Relaxed structures: amorphous SiO2/HfO2 with an oxide layer of 75% Ba and 25% Bi

Each slab has the added oxide between SiO2 below and HfO2 above. Learned potentials melted, quenched and relaxed it. DFT then relaxed only its middle, for up to 12 steps.

A slab (Ba6Bi2Hf24O105Si24), relaxed in r2SCAN:
161
Lattice="10.5 0 0 0 10.5 0 0 0 30" pbc="T T F"
O 8.869 8.301 5.432
O 10.175 5.834 5.553
O 0.759 0.532 5.689
O 0.396 3.266 5.735
O 6.502 7.397 5.679
O 6.655 10.052 5.682
O 6.299 2.237 5.818
O 8.28 4 5.833
O 0.887 8.255 5.994
Si 10.03 7.358 6.12
Si 7.415 8.677 6.076
Si 9.808 4.388 6.227
O 5.803 4.938 6.231
Si 6.811 3.659 6.425
Si 0.844 1.93 6.54
Si 6.358 0.833 6.663
Si 0.954 9.727 6.675
Si 6.037 6.415 6.874
O 2.39 1.992 7.103
O 2.43 9.941 7.343
O 4.859 0.7 7.379
O 4.779 7.23 7.516
O 7.738 0.859 7.562
O 10.222 1.77 7.739
O 9.678 7.114 7.683
O 7.6 8.695 7.718
O 10.159 9.803 7.697
Si 3.263 0.778 7.813
O 9.866 4.404 7.842
O 6.827 3.411 8.021
O 7.197 6.24 8.033
Si 9.21 0.554 8.209
Si 8.287 7.394 8.451
O 2.878 5.903 8.583
O 4.265 3.652 8.84
Si 3.914 7.117 8.859
Si 5.817 3.275 9.284
O 1.63 3.763 9.26
Si 0.027 4.076 9.263
O 3.151 0.898 9.413
Si 3.054 4.537 9.438
O 2.927 8.275 9.375
O 8.692 0.474 9.782
O 6.13 1.729 9.75
O 8.632 7.699 9.942
Ba 0.615 8.296 10.007
O 9.842 2.843 10.113
O 4.966 6.882 10.075
O 10.305 5.416 10.155
Si 7.291 0.948 10.59
O 6.1 4.205 10.592
Si 2.644 0.908 10.938
O 0.985 0.964 10.988
O 3.517 4.804 11
O 6.639 10.157 11.321
Si 0.118 2.311 11.457
O 2.882 2.369 11.578
Ba 6.99 7.389 11.704
O 7.604 2.025 11.795
Si 5.009 4.585 11.758
Si 0.133 5.359 11.762
O 3.3 10.24 11.839
O 0.593 3.782 12.036
O 1.077 6.585 12.074
Ba 3.456 7.441 12.146
O 9.213 5.589 12.567
O 5.354 5.79 12.715
O 9.867 1.654 12.78
O 4.841 3.279 12.774
Bi 5.282 0.117 12.986
Si 3.285 2.882 13.063
Si 8.34 2.11 13.231
O 5.421 8.704 13.592
O 2.579 4.222 13.667
O 8.421 3.549 13.957
O 3.07 1.666 14.09
Si 9.059 5.056 14.11
O 7.647 1.136 14.306
O 0.097 4.825 14.712
Si 1.725 4.743 14.953
Ba 1.007 10.411 15.034
O 8.216 5.988 15.051
O 2.306 6.21 15.346
Ba 6.223 7.479 15.881
O 1.913 3.647 16.149
Bi 3.693 2.431 16.228
O 9.344 0.032 16.375
Hf 7.631 1.047 16.38
O 6.272 10.201 16.576
O 2.567 0.826 16.726
O 3.64 8.648 16.95
Hf 2.532 7.017 17.182
O 7.241 2.898 17.314
O 0.985 8.746 17.277
Ba 9.658 4.396 17.417
O 4.275 6.032 17.956
O 1.016 5.993 18.063
O 4.405 3.124 18.24
O 7.526 5.668 18.209
O 7.852 8.443 18.21
Hf 9.705 9.623 18.301
Hf 2.573 9.896 18.261
O 7.921 0.492 18.41
O 0.748 0.458 18.459
O 4.436 0.315 18.563
Hf 6.078 4.186 18.55
Hf 6.201 9.75 18.668
O 2.607 7.951 19.302
O 9.635 2.774 19.531
O 9.857 8.064 19.61
Hf 7.892 6.935 19.684
O 5.837 8.036 19.67
Hf 4.189 1.821 19.9
O 2.449 2.776 19.896
Hf 0.819 6.668 19.905
Hf 4.25 6.715 19.878
Hf 0.821 1.713 19.988
Hf 7.991 1.716 19.995
O 6.254 2.839 19.989
O 2.583 0.262 20.312
O 5.96 5.482 20.27
O 9.548 5.647 20.295
O 6.271 0.284 20.389
O 9.539 0.268 20.381
O 2.587 5.638 20.449
O 0.83 1.466 22.005
O 4.333 1.461 22.004
O 7.838 1.465 22.009
O 0.833 6.716 22.017
O 4.335 6.711 22.014
O 7.841 6.714 22.013
O 0.837 4.189 22.213
O 4.333 4.185 22.203
O 7.838 4.188 22.208
O 0.837 9.436 22.205
O 4.338 9.434 22.199
O 7.841 9.437 22.202
Hf 2.588 0.051 22.485
Hf 6.089 0.052 22.488
Hf 9.589 0.056 22.491
Hf 2.586 5.303 22.5
Hf 6.086 5.302 22.494
Hf 9.587 5.305 22.501
Hf 0.835 2.713 23.595
Hf 4.334 2.714 23.59
Hf 7.836 2.716 23.595
Hf 0.838 7.97 23.6
Hf 4.339 7.968 23.595
Hf 7.84 7.968 23.595
O 2.583 1.42 23.956
O 6.085 1.421 23.961
O 9.585 1.423 23.965
O 2.587 3.862 24.027
O 6.082 3.862 24.018
O 9.585 3.865 24.027
O 2.588 6.675 23.971
O 6.091 6.672 23.965
O 9.587 6.675 23.975
O 2.591 9.117 24.018
O 6.089 9.114 24.016
O 9.589 9.119 24.023

A slab (Ba6Bi2Hf24O105Si24), relaxed in r2SCAN:
161
Lattice="10.5 0 0 0 10.5 0 0 0 30" pbc="T T F"
O 4.819 0.511 5.427
O 2.461 5.691 5.591
O 5.513 8.206 5.579
O 7.657 6.452 5.732
O 1.726 8.403 5.694
O 7.354 10.024 5.695
O 10.147 10.12 5.667
O 2.208 0.648 5.755
O 3.628 3.132 5.781
O 5.112 5.533 5.768
O 10.402 6.494 5.961
Si 5.764 9.775 6.023
Si 3.611 1.467 6.104
Si 3.704 4.766 6.194
Si 6.106 6.777 6.171
Si 1.471 6.856 6.229
Si 1.202 9.896 6.174
Si 8.765 9.824 6.512
Si 8.962 6.721 6.703
O 8.879 8.307 7.108
O 1.516 2.863 7.215
O 5.441 9.821 7.63
O 8.666 0.412 7.702
O 3.866 1.414 7.704
O 8.414 3.063 7.849
O 3.632 4.993 7.814
O 1.766 6.825 7.838
O 6.324 6.992 7.777
O 1.096 9.805 7.778
O 8.94 5.704 7.983
Si 5.03 0.634 8.521
Si 7.987 1.631 8.498
O 6.371 1.542 8.571
Si 1.214 2.838 8.714
Si 3.048 6.274 8.659
Si 8.961 4.293 8.779
O 4.09 7.516 8.857
O 0.04 3.918 9.14
Si 5.613 7.211 9.18
Si 1.083 10.387 9.265
O 0.645 1.416 9.363
O 2.525 3.109 9.747
O 5.733 5.764 9.862
O 4.95 0.193 10.043
O 7.888 4.364 10.035
O 2.554 10.237 9.977
O 8.403 1.454 10.061
O 2.615 5.955 10.23
O 6.161 8.325 10.238
O 0.136 9.512 10.293
O 5.213 3.273 10.468
Si 6.339 4.467 10.572
Si 3.612 3.054 10.877
Si 5.65 9.642 11.066
Si 3.068 0.084 11.473
Ba 8.835 6.938 11.491
Si 8.103 1.011 11.579
O 3.533 1.648 11.744
O 7.004 10.277 11.671
Si 3.028 5.788 11.8
Si 0.179 9.809 11.909
O 3.348 4.183 12.033
O 4.303 9.612 12.039
O 6.455 4.855 12.136
O 9.564 0.494 12.185
O 4.386 6.597 12.156
O 1.689 10.392 12.387
O 7.654 2.203 12.522
O 10.365 8.542 12.776
O 9.951 5.059 12.851
O 1.901 6.201 12.906
Si 5.758 6.156 12.989
O 6.869 7.28 13.037
Ba 5.589 2.845 13.745
Si 0.645 5.525 13.803
Ba 9.876 2.627 13.883
O 5.328 5.4 14.325
O 1.263 4.316 14.701
O 0.097 6.642 14.901
Ba 1.18 9.011 15.169
O 8.381 8.771 15.443
Bi 8.452 6.621 15.509
O 7.331 1.383 15.577
O 8.661 4.145 15.705
Ba 3.36 5.437 15.8
O 3.311 7.911 16.256
O 10.11 0.484 16.352
Hf 8.235 10.29 16.536
O 5.646 3.778 16.561
Hf 7.494 2.965 16.688
Ba 0.153 4.415 17.45
O 9.323 6.814 17.437
Bi 4.753 8.169 17.698
O 9.016 2.333 17.974
O 6.711 10.2 18.098
O 1.36 2.259 18.213
O 6.792 5.839 18.18
O 3.953 10.109 18.153
O 1.325 6.483 18.285
O 1.198 9.579 18.316
O 9.134 9.553 18.277
Hf 10.478 0.827 18.458
Hf 5.442 4.39 18.523
O 3.862 5.549 18.515
O 6.628 2.579 18.585
Hf 10.456 7.931 18.68
O 4.097 2.782 18.805
Hf 5.189 1.013 18.95
O 3.692 7.95 19.601
O 8.983 4.458 19.78
Hf 2.497 6.247 19.832
Hf 2.605 9.663 19.848
Hf 2.436 2.483 19.884
Hf 7.78 6.13 19.889
Hf 7.776 9.575 19.89
Hf 8.115 2.66 19.96
O 9.085 0.877 20.052
O 9.06 7.748 20.08
O 1.207 0.816 20.323
O 3.752 0.814 20.341
O 1.687 4.354 20.266
O 6.572 7.945 20.322
O 6.512 0.769 20.441
O 6.395 4.443 20.392
O 1.267 7.939 20.396
O 2.435 2.619 22.015
O 7.688 2.62 22.033
O 2.431 6.118 22.014
O 7.683 6.123 22.032
O 2.437 9.632 22.016
O 7.692 9.629 22.033
O 5.162 2.622 22.225
O 10.406 2.62 22.219
O 5.157 6.123 22.218
O 10.403 6.119 22.215
O 5.163 9.624 22.224
O 10.409 9.621 22.22
Hf 1.023 0.872 22.501
Hf 6.277 0.873 22.518
Hf 1.019 4.37 22.498
Hf 6.273 4.372 22.515
Hf 1.018 7.87 22.497
Hf 6.272 7.873 22.515
Hf 3.682 2.621 23.605
Hf 8.94 2.617 23.615
Hf 3.681 6.121 23.603
Hf 8.937 6.118 23.614
Hf 3.685 9.625 23.604
Hf 8.942 9.62 23.616
O 2.392 0.876 23.976
O 4.832 0.872 24.038
O 7.646 0.872 23.994
O 10.089 0.869 24.036
O 2.388 4.373 23.972
O 4.828 4.374 24.033
O 7.642 4.371 23.989
O 10.085 4.369 24.033
O 2.389 7.874 23.966
O 4.827 7.872 24.034
O 7.643 7.872 23.989
O 10.085 7.866 24.031

A slab (Ba6Bi2Hf24O105Si24), relaxed in r2SCAN:
161
Lattice="10.5 0 0 0 10.5 0 0 0 30" pbc="T T F"
O 3.032 5.545 5.415
O 1.016 7.548 5.449
O 3.666 2.724 5.491
O 10.329 9.98 5.64
O 8.821 7.913 5.716
O 6.169 8.656 5.84
O 4.324 0.111 5.876
O 1.853 0.997 6.022
O 9.912 2.078 6.136
O 6.963 6.157 6.079
Si 2.386 6.914 6.096
O 3.54 8.05 6.077
Si 10.304 8.427 6.118
Si 3.625 4.202 6.181
Si 3.38 1.358 6.343
Si 7.364 7.682 6.383
Si 4.714 9.126 6.421
Si 0.332 0.782 6.458
O 5.187 4.408 6.548
O 7.902 3.769 6.568
O 10.488 4.592 6.86
Si 6.7 4.818 6.925
Si 9.413 3.357 7.003
O 2.556 3.998 7.404
O 1.871 6.428 7.58
O 10.494 8.426 7.748
Si 1.29 4.928 7.816
O 3.558 1.579 7.95
O 7.48 7.823 7.983
O 4.841 9.188 8.022
O 0.295 0.471 8.062
O 6.757 5.049 8.537
O 9.469 2.91 8.564
Si 10.331 9.633 8.837
O 8.707 9.866 9.095
O 4.723 3.605 9.164
Si 4.372 2.049 9.274
O 0.656 4.873 9.288
Si 7.832 8.505 9.364
O 5.483 0.825 9.5
Si 5.101 9.723 9.527
Si 5.65 4.872 9.746
Si 10.417 3.488 9.763
O 4.885 6.219 9.949
O 1.138 2.5 10.088
O 6.461 9.026 10.098
O 8.724 7.583 10.313
O 0.381 9.147 10.27
Ba 2.544 6.792 10.522
O 3.508 1.868 10.615
O 3.94 9.413 10.661
O 6.413 4.225 11.045
Si 2.402 2.969 11.071
O 9.648 3.778 11.153
O 2.761 4.466 11.16
Si 9.894 8.211 11.339
O 0.315 7.043 11.87
Ba 7.191 0.16 12.129
O 10.081 1.338 12.235
Si 3.523 9.716 12.261
O 1.988 10.326 12.33
Si 9.423 2.845 12.44
O 9.092 9.056 12.453
O 1.968 2.418 12.554
O 7.834 2.667 12.592
Si 6.686 3.96 12.61
Si 1.113 1.079 12.804
O 4.631 0.167 12.918
O 3.4 8.267 13.036
O 5.417 3.188 13.245
O 7.297 5.158 13.45
O 10.07 3.429 13.81
Ba 9.963 6.491 14.169
O 0.949 1.215 14.439
Bi 4.243 1.944 14.377
Si 2.705 7.91 14.539
O 1.203 8.53 14.554
O 2.685 6.305 14.857
Si 0.361 2.648 15.046
O 5.709 1.144 15.639
O 1.35 3.74 15.645
O 3.395 8.789 15.726
Ba 6.251 5.813 15.762
O 4.338 3.892 16.045
O 9.804 2.154 16.165
O 8.863 5.464 16.224
Bi 1.593 9.869 16.304
Ba 7.962 10.178 16.358
Hf 2.804 4.975 16.456
O 7.055 3.249 16.793
Hf 8.906 3.785 17.038
O 10.439 8.694 16.954
O 7.042 7.949 17.065
Hf 5.401 2.218 17.395
O 3.397 1.709 17.453
O 3.629 6.499 17.476
O 1.988 4.391 18.435
O 1.945 9.362 18.608
O 8.604 9.524 18.724
O 6.126 0.941 18.814
O 4.816 3.602 18.817
Hf 3.333 7.766 18.933
Hf 10.327 8.396 18.923
O 5.107 8.755 18.897
O 8.873 3.804 18.972
Hf 7.134 8.052 18.982
Hf 2.806 2.592 19.087
O 1.318 6.995 19.387
O 1.084 1.601 19.544
O 8.985 6.978 19.484
O 6.592 6.125 19.572
Ba 8.713 1.194 20.16
Hf 5.171 10.293 20.231
O 3.597 1.143 20.284
Hf 5.168 4.881 20.284
Hf 8.528 5.175 20.314
Hf 1.743 5.298 20.301
O 3.676 6.323 20.276
Hf 1.851 10.471 20.376
O 0.102 9.435 20.697
O 3.249 3.888 20.827
O 10.45 4.498 20.841
O 3.43 9.148 20.816
O 6.845 9.31 20.798
O 6.942 3.952 20.895
O 1.684 0.012 22.471
O 5.191 0.014 22.466
O 8.694 0.008 22.475
O 1.681 5.259 22.471
O 5.19 5.259 22.468
O 8.686 5.258 22.471
O 1.685 2.735 22.66
O 5.188 2.738 22.661
O 8.685 2.731 22.66
O 1.689 7.987 22.663
O 5.193 7.989 22.651
O 8.695 7.984 22.663
Hf 3.442 9.106 22.949
Hf 6.945 9.107 22.95
Hf 3.435 3.855 22.953
Hf 6.939 3.855 22.955
Hf 10.434 3.854 22.953
Hf 10.441 9.107 22.96
Hf 5.189 1.272 24.05
Hf 5.189 6.524 24.045
Hf 1.687 1.27 24.052
Hf 8.687 1.27 24.056
Hf 1.686 6.521 24.052
Hf 8.688 6.519 24.053
O 3.436 5.234 24.417
O 6.939 5.233 24.423
O 10.436 5.23 24.423
O 3.443 10.482 24.417
O 6.939 10.483 24.419
O 10.442 10.482 24.432
O 3.436 2.423 24.48
O 6.936 2.424 24.484
O 10.435 2.422 24.481
O 3.442 7.673 24.474
O 6.937 7.674 24.475
O 10.439 7.672 24.488

A slab (Ba6Bi2Hf24O105Si24), relaxed in r2SCAN:
161
Lattice="10.5 0 0 0 10.5 0 0 0 30" pbc="T T F"
O 9.397 2.346 5.325
O 8.346 4.826 5.332
O 0.727 4.237 5.359
Si 9.644 3.925 5.727
O 1.41 1.772 5.795
O 10.32 10.194 5.816
O 6.551 6.678 5.939
O 3.377 3.662 6.003
Si 10.37 1.303 6.111
Si 1.814 3.294 6.205
O 2.364 9.515 6.32
Si 7.235 5.285 6.449
O 4.699 8.564 6.544
O 6.019 4.172 6.594
Si 0.819 9.331 6.771
O 4.219 6.012 6.864
Si 5.361 7.169 6.931
Si 4.443 4.417 6.986
O 0.429 7.787 7.099
O 9.6 4.135 7.314
Si 3.451 9.07 7.448
O 9.992 1.498 7.693
O 1.483 3.366 7.803
O 7.773 5.666 7.958
O 2.749 7.837 8.286
O 0.869 9.965 8.271
Si 0.24 4.218 8.433
Si 1.226 7.245 8.448
O 4.112 3.984 8.511
O 0.948 5.666 8.544
O 5.928 7.349 8.459
O 4.053 10.207 8.451
Si 10.428 0.563 8.946
Si 6.847 6.127 9.182
O 6.613 10.204 9.226
O 5.43 1.94 9.261
O 9.185 10.149 9.447
Si 5.159 0.326 9.517
Si 5.068 3.446 9.716
O 6.122 4.742 9.748
O 10.248 4.027 9.957
O 0.863 7.721 9.953
O 0.598 1.409 10.107
Si 7.825 10.087 10.3
O 7.792 6.521 10.373
Ba 2.589 5.288 10.834
O 4.595 0.017 10.991
O 4.312 3.475 11.111
O 7.544 8.751 11.136
Bi 2.465 1.059 11.203
O 7.838 0.787 11.387
Si 9.831 4.354 11.525
Si 0.822 8.333 11.479
Si 8.432 7.364 11.675
O 1.509 9.759 11.742
O 9.586 5.894 11.858
O 9.786 8.324 11.933
O 8.621 3.437 12.035
O 0.717 3.953 12.394
O 1.671 7.255 12.359
Ba 6.138 4.808 12.736
O 4.052 6.354 12.655
Hf 8.438 1.644 13.02
O 7.58 7.06 13.021
Ba 5.692 9.108 13.119
O 2.079 1.822 13.221
Si 2.904 7.135 13.478
Si 1.011 2.937 13.685
O 6.729 2.201 13.829
O 10.11 2.231 14.072
O 3.372 8.526 14.055
O 8.528 10.396 14.145
O 2.138 6.225 14.617
Ba 9.276 6.215 14.745
O 5.019 0.414 14.997
O 1.554 3.768 14.99
Ba 1.706 10.16 15.015
Si 6.035 1.601 15.181
O 6.771 4.938 15.205
O 4.086 4.677 15.337
Si 2.515 4.984 15.58
Si 8.337 10.251 15.731
O 0.135 8.227 15.852
O 7.292 0.975 16.113
Si 5.547 4.421 16.072
O 5.559 2.774 16.192
O 7.886 8.823 16.322
O 9.586 0.172 16.762
O 2.157 5.304 17.133
O 9.12 6.362 17.421
Hf 9.611 8.333 17.416
O 2.408 10.461 17.366
Bi 9.057 2.155 17.532
O 5.468 5.035 17.553
Ba 5.157 0.13 17.882
O 7.541 1.564 18.821
O 0.337 2.089 18.79
O 3.661 2.025 18.889
O 0.499 7.331 18.866
Hf 2.02 0.735 19.039
Hf 2.154 6.014 19.004
O 3.884 7.174 18.969
Hf 9.253 5.824 19.31
Hf 5.371 5.685 19.366
O 7.275 6.454 19.387
O 8.887 8.774 19.48
O 8.768 3.925 19.715
O 3.473 4.779 19.919
O 0.627 4.888 19.865
O 5.853 9.171 19.966
O 3.322 10.054 20.037
O 0.652 10.132 20.055
O 5.882 3.988 20.264
Hf 7.332 2.566 20.52
Hf 4.021 2.916 20.547
Hf 0.19 3.019 20.569
Hf 7.332 8.092 20.567
Hf 0.276 8.391 20.614
Hf 4.008 8.395 20.616
O 2.035 2.155 21.006
O 2.098 7.328 20.974
O 5.599 1.649 21.12
O 9.218 6.912 21.132
O 9.145 1.834 21.174
O 5.539 6.93 21.165
O 0.354 3.009 22.744
O 3.86 3.005 22.741
O 7.36 3.007 22.742
O 0.353 8.261 22.756
O 3.859 8.257 22.754
O 7.361 8.259 22.755
O 0.361 0.481 22.942
O 3.861 0.478 22.939
O 7.363 0.479 22.942
O 0.362 5.734 22.949
O 3.862 5.732 22.945
O 7.364 5.732 22.947
Hf 2.111 1.595 23.225
Hf 5.613 1.593 23.225
Hf 9.111 1.597 23.227
Hf 2.112 6.847 23.239
Hf 5.614 6.846 23.238
Hf 9.112 6.85 23.242
Hf 0.362 4.258 24.331
Hf 3.862 4.256 24.328
Hf 7.363 4.256 24.33
Hf 0.361 9.513 24.337
Hf 3.862 9.512 24.334
Hf 7.362 9.511 24.337
O 2.111 2.964 24.696
O 5.612 2.963 24.697
O 9.11 2.964 24.702
O 2.109 8.217 24.709
O 5.611 8.216 24.71
O 9.109 8.218 24.717
O 2.113 0.159 24.756
O 5.611 0.159 24.757
O 9.112 0.161 24.759
O 2.115 5.404 24.762
O 5.612 5.403 24.761
O 9.114 5.405 24.763

A slab (Ba6Bi2Hf24O105Si24), relaxed in r2SCAN:
161
Lattice="10.5 0 0 0 10.5 0 0 0 30" pbc="T T F"
O 9.19 0.723 5.428
O 6.332 1.3 5.407
O 3.861 0.31 5.571
O 1.359 10.039 5.654
O 3.289 8.157 5.834
O 3.444 5.372 5.987
Si 7.74 1.018 6.181
Si 2.856 9.693 6.216
Si 10.483 0.13 6.299
Si 4.929 1.329 6.261
O 4.402 2.863 6.341
Si 3.821 6.833 6.613
O 5.456 6.79 6.63
Si 3.469 4.04 6.936
O 7.414 4.981 6.9
O 1.947 3.514 6.986
O 8.003 7.577 6.996
O 7.447 10.14 6.963
O 9.841 3.925 7.134
O 0.426 1.409 7.169
O 7.867 2.301 7.168
O 9.927 9.384 7.172
Si 6.879 6.454 7.325
Si 0.567 2.962 7.56
Si 8.284 3.799 7.596
Si 8.409 9.022 7.601
O 5.157 0.792 7.794
O 3.045 9.826 7.847
O 3.082 6.84 8.091
O 3.98 4.497 8.441
O 5.314 8.679 8.614
Si 4.472 10.071 8.62
O 6.716 6.516 8.944
O 0.556 2.949 9.178
O 8.104 3.951 9.188
O 8.279 9.181 9.193
Si 3.316 5.77 9.278
O 9.916 0.54 9.748
Si 5.692 7.502 9.78
Ba 10.139 6.603 9.853
O 4.089 0.138 10.082
O 2.002 5.504 10.119
O 4.463 6.482 10.188
Si 0.29 1.786 10.264
Si 9.045 9.866 10.5
O 1.674 1.248 10.822
Si 8.546 3.649 10.777
O 9.845 2.688 11.241
O 6.269 8.039 11.15
O 9.926 8.739 11.195
Si 3.038 0.483 11.312
O 7.354 2.761 11.434
O 8.812 5.083 11.404
O 8.052 0.166 11.514
O 2.777 9.646 12.108
O 3.701 1.713 12.162
Si 7.553 1.434 12.402
Ba 2.871 4.68 12.517
O 6.056 1.053 12.937
Bi 5.145 8.899 12.921
O 5.158 3.643 13.18
Ba 6.941 5.496 13.242
Si 4.828 2.095 13.271
O 4.633 6.784 13.375
Ba 0.766 8.745 13.585
O 8.351 1.784 13.743
O 7.038 8.519 13.964
O 2.135 6.493 14.197
O 0.373 0.641 14.345
Bi 10.211 2.913 14.269
O 2.091 3.064 14.385
Si 3.565 7.061 14.62
O 4.361 1.69 14.789
O 3.592 8.674 14.763
O 8.611 4.487 15.081
Si 3.004 2.35 15.495
O 9.072 7.695 15.484
Si 7.518 8.232 15.469
Si 0.621 0.758 15.948
O 6.845 6.737 15.889
O 4.195 6.428 16.021
O 2.231 1.059 16.17
Ba 7.369 1.566 16.289
O 10.153 2.074 16.259
Hf 9.041 5.829 16.42
O 7.007 9.316 16.547
O 3.44 3.351 16.666
Si 5.59 6.224 16.833
O 0.32 9.936 16.802
O 0.148 4.929 16.983
O 5.976 4.707 17.137
Ba 3.282 9.079 17.354
O 5.549 7.238 18.138
O 8.287 5.441 18.246
O 8.479 0.154 18.333
O 1.195 7.666 18.344
O 5.397 2.429 18.478
O 1.494 2.482 18.52
O 8.718 8.027 18.543
O 8.55 2.907 18.578
Hf 3.402 3.485 18.611
Hf 0.029 3.922 18.679
Hf 7.014 9.272 18.73
Hf 10.45 9.255 18.708
O 5.149 10.146 18.761
Hf 6.781 4.047 18.935
O 2.031 4.897 19.118
O 1.876 10.135 19.157
O 4.704 4.812 19.46
Hf 5.325 1.183 20.044
Hf 8.612 1.376 20.013
O 10.251 5.395 20.045
Hf 1.499 6.643 19.979
Hf 8.626 6.611 20.01
Hf 1.448 1.247 20.109
Hf 5.199 6.605 20.115
O 10.201 0.129 20.224
O 7.029 0.094 20.358
O 3.412 2.189 20.355
O 6.963 5.418 20.384
O 3.381 7.477 20.439
O 6.826 7.942 20.439
O 10.344 2.643 20.529
O 6.844 2.629 20.556
O 10.356 7.901 20.561
O 1.621 1.419 22.189
O 5.117 1.42 22.191
O 8.62 1.419 22.19
O 1.621 6.67 22.194
O 5.118 6.669 22.195
O 8.617 6.671 22.194
O 1.618 3.941 22.382
O 5.119 3.942 22.387
O 8.619 3.942 22.385
O 1.618 9.191 22.385
O 5.121 9.194 22.384
O 8.618 9.191 22.388
Hf 3.368 2.823 22.675
Hf 6.868 2.824 22.675
Hf 10.368 2.823 22.675
Hf 3.369 8.074 22.678
Hf 6.867 8.072 22.681
Hf 10.368 8.073 22.679
Hf 1.619 0.158 23.771
Hf 5.12 0.158 23.772
Hf 8.619 0.157 23.773
Hf 1.619 5.407 23.773
Hf 5.118 5.407 23.776
Hf 8.619 5.407 23.774
O 3.367 1.447 24.147
O 6.87 1.442 24.142
O 10.368 1.443 24.143
O 10.369 6.694 24.148
O 3.366 4.256 24.201
O 6.87 4.252 24.204
O 10.369 4.254 24.202
O 3.368 6.698 24.15
O 6.866 6.693 24.15
O 3.37 9.508 24.201
O 6.868 9.501 24.209
O 10.369 9.504 24.205

A slab (Ba6Bi2Hf24O105Si24), relaxed in r2SCAN:
161
Lattice="10.5 0 0 0 10.5 0 0 0 30" pbc="T T F"
O 3.067 4.83 5.418
O 5.625 4.54 5.538
O 4.667 7.1 5.486
O 2.52 8.545 5.613
O 5.421 1.825 5.799
O 1.335 2.779 5.828
Si 4.436 5.567 5.932
O 0.04 7.7 5.948
O 4.965 9.688 5.931
O 0.708 10.421 5.871
O 9.241 5.176 6.059
Si 4.02 8.399 6.223
O 3.071 0.876 6.319
O 7.597 3.036 6.297
Si 1.106 8.886 6.331
Si 1.522 1.25 6.434
Si 5.995 3.208 6.403
Si 2.011 4.146 6.46
Si 4.64 0.647 6.565
Si 10.241 6.297 6.726
O 1.077 5.396 6.914
Si 8.636 4.002 7.028
O 4.352 5.691 7.553
O 9.753 3.099 7.769
O 2.792 3.655 7.813
O 5.402 3.393 7.927
O 3.855 8.33 7.852
O 1.115 1.322 7.979
O 1.316 8.785 7.957
O 5.012 0.699 8.149
O 9.558 6.74 8.145
O 7.817 4.798 8.184
Si 4.153 4.334 8.412
Si 10.461 2.067 8.787
Si 2.661 8.774 8.875
O 9.565 0.644 9.111
Si 8.626 5.834 9.114
O 3.103 10.163 9.593
Si 4.336 0.752 9.713
O 7.47 6.84 9.676
O 4.365 4.574 9.968
O 2.531 7.614 9.955
O 3.59 2.196 10.217
O 0.176 2.57 10.323
Ba 6.96 2.832 10.299
O 8.276 9.204 10.342
Si 9.65 10.046 10.346
O 8.964 4.898 10.402
O 0.335 6.362 10.546
O 0.419 9.017 10.625
O 5.586 0.593 10.673
Si 1.249 7.628 10.911
Si 7.666 7.828 10.943
Si 3.909 3.534 11.188
Si 9.718 5.778 11.593
O 9.588 0.464 11.661
Si 10.058 2.036 11.823
O 6.342 8.163 11.786
O 8.78 7.114 11.902
O 2.756 4.433 11.977
O 8.685 2.762 12.166
O 5.107 3.216 12.197
O 4.334 6.482 12.307
O 1.825 7.186 12.368
Si 2.892 5.922 12.765
O 0.768 1.868 12.91
O 10.112 5.153 12.957
Si 5.506 7.372 13.024
Ba 6.701 0.272 13.083
O 2.513 10.338 13.261
O 4.705 8.675 13.694
Si 1.246 0.648 13.915
O 6.49 6.507 13.872
Ba 7.918 4.262 14.317
O 2.639 5.721 14.323
Si 3.748 9.879 14.291
O 0.09 10.052 14.296
O 4.669 0.677 14.507
Ba 0.305 7.146 14.613
Ba 3.884 3.242 14.725
O 8.468 1.619 15.037
O 1.711 1.36 15.319
O 7.574 9.294 15.389
O 2.952 9.341 15.618
Hf 9.13 10.478 15.636
O 9.544 5.387 15.913
O 4.918 5.362 16.063
O 6.222 3.096 16.565
Bi 3.679 6.906 16.723
Hf 2.32 0.281 17.02
O 9.514 8.056 16.952
Hf 7.111 8.559 17.199
O 5.144 8.28 17.266
O 7.232 6.54 17.401
O 9.76 0.158 17.5
O 4.049 0.866 17.619
Bi 9.913 2.733 17.646
Hf 5.99 4.891 17.669
Hf 9.277 6.059 17.668
Hf 5.816 1.734 17.923
O 6.851 10.489 17.934
O 0.396 4.634 18.078
O 1.277 1.701 18.153
O 1.705 9.313 18.198
O 8.045 4.44 18.319
O 4.365 5.874 18.611
Hf 10.264 8.898 18.668
O 4.96 3.327 18.799
O 0.172 6.962 19.07
O 8.185 8.707 19.091
O 7.41 2.061 19.379
Hf 7.739 0.033 19.88
O 9.946 2.99 19.865
Ba 3.991 8.924 19.862
Hf 0.751 4.984 20.025
O 2.246 3.359 20.11
Hf 1.112 1.648 20.172
Hf 7.93 3.868 20.247
Hf 4.053 4.487 20.154
O 9.784 0.234 20.384
O 6.124 4.939 20.509
O 5.97 0.086 20.64
O 2.534 5.811 20.625
O 2.48 0.398 20.652
O 9.359 5.333 20.654
O 0.782 4.185 22.271
O 4.279 4.183 22.272
O 7.779 4.184 22.27
O 0.781 9.435 22.269
O 4.279 9.433 22.27
O 7.781 9.434 22.268
O 0.782 1.462 22.464
O 4.281 1.461 22.465
O 7.78 1.46 22.463
O 0.782 6.711 22.465
O 4.281 6.71 22.467
O 7.782 6.71 22.463
Hf 2.53 0.348 22.754
Hf 6.03 0.348 22.753
Hf 9.531 0.348 22.752
Hf 2.53 5.597 22.756
Hf 6.031 5.597 22.756
Hf 9.531 5.597 22.755
Hf 0.782 2.933 23.854
Hf 4.281 2.932 23.855
Hf 7.781 2.933 23.854
Hf 0.781 8.184 23.854
Hf 4.282 8.183 23.855
Hf 7.782 8.183 23.851
O 2.528 4.228 24.231
O 6.03 4.229 24.23
O 9.531 4.226 24.227
O 2.529 9.478 24.228
O 6.032 9.479 24.227
O 9.529 9.477 24.225
O 2.532 1.786 24.278
O 6.031 1.787 24.278
O 9.53 1.786 24.277
O 2.531 7.037 24.28
O 6.032 7.038 24.277
O 9.531 7.036 24.279
